Relaxed structures: In0.5Ga0.5As/In0.6875Al0.25Ga0.0625P on In0.25Al0.75As(001)

Each layer is strained to the substrate's lattice, and an alloy is one quasirandom cell.

Bulk In0.6875Al0.25Ga0.0625P, strained in its (001) plane (4 Al, 1 Ga, 11 In and 16 P atoms), relaxed in r2SCAN+rVV10:
32
Lattice="8.1614 0 0 0 8.1614 0 0 0 11.4382" pbc="T T T"
In 0.023 0.016 0.74
In 0.023 4.065 0.74
Al 4.065 0.016 0.754
Ga 4.067 4.063 0.754
P 6.015 0 2.081
P 6.016 4.08 2.084
P 2.156 0.102 2.171
P 2.155 3.982 2.172
Al 2.113 2.04 3.575
In 6.05 2.039 3.578
In 2.114 6.122 3.571
In 6.042 6.121 3.575
P 0.101 2.043 4.857
P 8.159 6.121 4.946
P 3.978 2.04 5.092
P 4.076 6.122 5.183
In 0.016 0.022 6.401
Al 4.064 0.016 6.416
In 0.015 4.06 6.401
Al 4.064 4.065 6.415
P 2.151 0 7.798
P 6.011 0.011 7.771
P 2.151 4.081 7.797
P 6.01 4.07 7.77
In 2.114 2.042 9.294
In 6.047 2.042 9.289
In 2.109 6.119 9.299
In 6.043 6.12 9.294
P 0 2.04 10.67
P 0.005 6.121 10.698
P 4.081 2.039 10.9
P 4.065 6.12 10.925

A superlattice of the two layers (6 Al, 24 As, 14 Ga, 28 In and 24 P atoms), relaxed in r2SCAN:
96
Lattice="8.1614 0 0 0 8.1614 0 0 0 35.0485" pbc="T T T"
In 0.001 0.014 0.715
Ga 4.075 0.004 0.729
Ga 0.003 4.079 0.655
Ga 4.074 4.078 0.71
As 2.027 4.081 2.055
As 6.129 4.13 2.087
As 2.144 0.009 2.187
As 6.015 8.098 2.217
Ga 6.084 6.074 3.615
In 2.08 2.09 3.722
In 6.088 2.077 3.71
In 2.069 6.081 3.71
As 8.029 6.116 5.098
As 4.208 6.012 5.213
As 0 2.034 5.256
As 4.088 2.148 5.371
Ga 4.128 4.127 6.783
In 8.119 4.124 6.777
In 4.121 8.116 6.782
In 8.109 8.107 6.782
As 2.144 4.19 8.213
As 6.019 4.086 8.336
As 2.034 8.048 8.332
As 6.116 0.003 8.455
In 2.069 2.075 9.762
Ga 6.082 2.081 9.782
Ga 2.074 6.079 9.757
Ga 6.091 6.088 9.768
As 8.16 6.012 11.099
As 8.051 2.153 11.216
As 4.085 6.114 11.195
As 4.182 2.04 11.313
Ga 4.113 4.119 12.642
Ga 4.123 8.116 12.642
In 8.118 8.123 12.64
Ga 8.114 4.126 12.657
As 2.047 4.091 13.962
As 2.147 8.156 14.041
As 6.096 4.203 14.109
As 6.011 8.035 14.189
In 2.109 2.067 15.594
In 6.06 2.06 15.611
In 2.094 6.099 15.616
Ga 6.054 6.097 15.693
As 0.011 2.041 17.092
As 8.09 6.116 17.058
As 4.079 2.049 17.295
As 4.134 6.107 17.26
Al 4.078 0.005 18.66
In 0.017 4.078 18.676
Ga 4.08 4.073 18.678
In 0.016 8.16 18.67
P 6.016 4.081 20.028
P 6.01 8.159 20.015
P 2.165 0.086 20.084
P 2.161 3.995 20.094
Al 2.118 2.038 21.488
In 6.05 2.037 21.516
In 2.119 6.122 21.511
In 6.04 6.122 21.518
P 0.109 2.041 22.783
P 0 6.122 22.884
P 3.975 2.039 23.022
P 4.077 6.122 23.125
In 0.02 0.025 24.337
In 0.02 4.057 24.338
Al 4.065 0.018 24.352
Al 4.065 4.063 24.353
P 2.154 0.001 25.735
P 6.012 0.013 25.706
P 2.155 4.08 25.739
P 6.011 4.069 25.71
In 2.119 2.039 27.235
In 6.043 2.039 27.232
In 2.113 6.123 27.239
In 6.041 6.124 27.236
P 0.002 2.039 28.603
P 0.007 6.124 28.635
P 4.08 2.031 28.85
P 4.063 6.13 28.878
In 0.026 0.02 30.117
In 0.028 4.063 30.109
Ga 4.067 4.062 30.133
Al 4.063 0.019 30.168
P 6.022 4.078 31.449
P 6.033 0.004 31.479
P 2.136 0.111 31.583
P 2.154 3.977 31.55
Al 2.095 2.06 32.986
In 6.075 2.056 32.963
In 2.09 6.109 32.953
In 6.067 6.107 32.952
P 0.089 2.135 34.31
P 8.158 6.036 34.374
P 4.001 2.038 34.454
P 4.079 6.127 34.516
